Relaxed point defects in Y6PbGe2S14 (P3)

Each is one defect in a periodic cell, named by the atoms that it adds and removes. Nearby atoms may have rearranged, and its site needn't be the most stable one. Unless it was free, the lattice is the bulk crystal's, which may come from another functional.

One interstitial H atom (Ge6HPb3S42Y18, charge +1), loosely relaxed in r2SCAN:
70
Lattice="10.0487 0 -5.7479 -5.0244 8.7024 -5.7479 5.0244 8.7024 5.7479" pbc="T T T"
Pb 5.02 8.716 -10.056
Y 1.937 9.807 -8.614
Y 5.509 5.599 -8.544
S 3.168 7.315 -8.358
S 7.204 7.864 -8.383
S 4.827 10.942 -8.102
H 4.8 9.76 -7.413
S 6.907 3.646 -7.17
S -0.341 9.583 -7.138
S 8.47 12.872 -7.138
Y 9.528 3.217 -5.966
Y -2.019 7.567 -5.787
Y 7.524 15.393 -5.818
Y 2.548 6.724 -5.738
Y 7.986 7.546 -5.738
S 5.362 6.341 -5.558
S 2.834 9.616 -5.508
S 6.946 10.153 -5.469
Y 4.519 11.91 -5.51
S 1.567 4.533 -4.296
S 8.147 4.982 -4.263
S 0.326 7.85 -4.276
S 10.367 7.774 -4.286
S 6.633 13.275 -4.236
S 3.118 13.858 -4.228
Pb 5.038 8.681 -4.066
S 5 2.906 -4.016
S 0.043 11.595 -4.008
S 10.043 11.633 -3.997
Ge -0.005 5.832 -3.385
Ge 10.022 5.779 -3.35
Ge 5.045 14.564 -3.33
Y 12.061 9.851 -2.856
Y -2.407 10.675 -2.855
Y 2.482 2.012 -2.848
Y 5.537 5.526 -2.797
Y 2.046 9.816 -2.767
Y 7.527 10.718 -2.784
Y 0.495 14.258 -2.809
S 3.129 7.193 -2.607
S 7.283 7.763 -2.635
S 4.682 11.108 -2.648
S 6.939 3.583 -1.388
S 3.455 4.159 -1.381
S 9.73 9.604 -1.385
S 1.886 12.336 -1.373
S 8.476 12.91 -1.378
S -0.313 9.585 -1.349
S -0.02 5.832 -1.191
S 10.034 5.764 -1.154
S 5.041 14.542 -1.149
Ge 10.047 11.618 -0.454
Ge 5.039 2.884 -0.447
Ge -0.005 11.606 -0.429
Y 2.522 6.626 0.002
Y 8.007 7.559 -0.029
Y 4.498 11.89 -0.006
S 1.888 1.5 0.138
S 12.84 9.655 0.14
S 5.356 6.289 0.181
S 2.79 9.594 0.157
S 6.9 10.176 0.15
S 0.294 15.054 0.179
S 10.379 7.846 1.442
S 1.485 4.417 1.472
Pb 5.012 8.68 1.541
S 3.105 13.83 1.454
S 4.661 11.086 2.993
S 3.126 7.204 3.069
S 7.223 7.846 3.109

One interstitial H atom (Ge6HPb3S42Y18, charge -1), loosely relaxed in r2SCAN:
70
Lattice="10.0487 0 -5.7479 -5.0244 8.7024 -5.7479 5.0244 8.7024 5.7479" pbc="T T T"
Pb 5.038 8.69 -9.936
Y 5.55 5.553 -8.563
Y 1.954 9.787 -8.602
S 4.414 11.01 -8.594
S 3.152 7.194 -8.418
S 7.224 7.821 -8.366
Y 7.318 10.896 -8.344
S 6.912 3.62 -7.101
S -0.358 9.62 -7.093
H 6.223 12.152 -7.147
S 8.639 12.937 -7.084
Y 4.602 11.906 -5.99
Y 2.531 6.697 -5.794
Y 8.022 7.55 -5.78
Y 7.589 15.356 -5.775
Y 9.501 3.146 -5.719
Y -2.022 7.601 -5.735
S 2.813 9.588 -5.613
S 5.329 6.333 -5.55
S 6.959 10.103 -5.527
S 1.599 4.527 -4.269
S 8.118 5.138 -4.285
S 0.349 7.818 -4.274
S 10.374 7.845 -4.291
S 6.609 13.188 -4.324
S 3.148 13.749 -4.311
Pb 5.008 8.726 -4.148
S 4.996 2.905 -3.997
S -0.011 11.619 -3.977
S 10.094 11.599 -3.991
Ge 10.018 5.854 -3.355
Ge 5.04 14.461 -3.375
Ge 0.025 5.814 -3.346
Y 2.456 2.031 -2.757
Y 5.509 5.57 -2.787
Y 12.091 9.828 -2.776
Y 2.052 9.861 -2.837
Y 7.507 10.71 -2.806
Y 0.593 14.23 -2.807
S 3.143 7.253 -2.586
S 7.208 7.83 -2.598
S 4.744 11.043 -2.565
S 6.889 3.615 -1.407
S 3.442 4.203 -1.351
S -0.306 9.624 -1.403
S 9.705 9.602 -1.372
S 1.999 12.302 -1.379
S 8.474 12.889 -1.397
S 0.013 5.789 -1.155
S 10.003 5.912 -1.173
S 5.033 14.499 -1.178
Ge 5.021 2.925 -0.403
Ge 0.106 11.589 -0.427
Ge 10.024 11.604 -0.431
Y 2.536 6.686 0.026
Y 7.997 7.566 0.02
Y 4.549 11.86 0.017
S 12.834 9.531 0.108
S 1.845 1.51 0.175
S 5.364 6.33 0.197
S 2.826 9.6 0.229
S 6.924 10.179 0.235
S 0.409 15.025 0.159
S 1.523 4.517 1.51
S 10.387 7.779 1.466
S 3.147 13.81 1.477
Pb 5.032 8.696 1.64
S 3.153 7.184 3.09
S 7.283 7.814 3.119
S 4.671 11.077 3.122

One interstitial H atom (Ge6HPb3S42Y18, atomic moments summing to 0.7 μB), loosely relaxed in r2SCAN:
70
Lattice="10.0487 0 -5.7479 -5.0244 8.7024 -5.7479 5.0244 8.7024 5.7479" pbc="T T T"
Pb 5.024 8.691 -9.939
Y 1.946 9.778 -8.58
S 4.444 10.955 -8.609
Y 5.558 5.548 -8.523
S 3.192 7.204 -8.454
S 7.184 7.87 -8.402
Y 7.33 10.913 -8.325
H 6.207 12.161 -7.161
S 6.922 3.594 -7.094
S -0.382 9.62 -7.089
S 8.649 12.966 -7.074
Y 4.624 11.897 -5.967
Y 2.55 6.702 -5.775
Y 8.01 7.56 -5.763
Y 7.556 15.355 -5.775
Y 9.501 3.167 -5.73
Y -2.006 7.584 -5.729
S 5.349 6.334 -5.572
S 2.812 9.585 -5.629
S 6.964 10.111 -5.526
S 1.603 4.525 -4.273
S 8.123 5.123 -4.274
S 0.351 7.82 -4.27
S 10.37 7.848 -4.291
S 6.612 13.19 -4.317
S 3.147 13.747 -4.317
Pb 5.01 8.719 -4.144
S 5.002 2.905 -3.993
S -0.016 11.61 -3.977
S 10.092 11.606 -3.986
Ge 0.03 5.811 -3.351
Ge 10.022 5.856 -3.354
Ge 5.033 14.459 -3.374
Y 0.585 14.225 -2.865
Y 2.465 2.024 -2.8
Y 5.509 5.567 -2.79
Y 12.094 9.829 -2.801
Y 2.054 9.865 -2.833
Y 7.515 10.707 -2.804
S 3.145 7.239 -2.604
S 7.215 7.833 -2.619
S 4.738 11.047 -2.588
S 6.896 3.612 -1.412
S -0.306 9.631 -1.398
S 9.725 9.592 -1.363
S 1.987 12.335 -1.371
S 8.474 12.888 -1.387
S 3.424 4.179 -1.342
S -0.007 5.804 -1.159
S 9.994 5.902 -1.172
S 5.054 14.51 -1.178
Ge 5.026 2.923 -0.405
Ge 0.103 11.595 -0.422
Ge 10.026 11.597 -0.427
Y 2.528 6.689 0.015
Y 7.991 7.561 0.005
Y 4.549 11.865 0.005
S 12.87 9.515 0.143
S 5.357 6.329 0.175
S 2.824 9.608 0.219
S 6.925 10.175 0.219
S 0.368 15.08 0.239
S 1.822 1.471 0.253
S 1.524 4.518 1.509
S 10.376 7.782 1.472
S 3.146 13.807 1.479
Pb 5.029 8.693 1.633
S 3.15 7.186 3.086
S 7.268 7.804 3.128
S 4.689 11.071 3.125
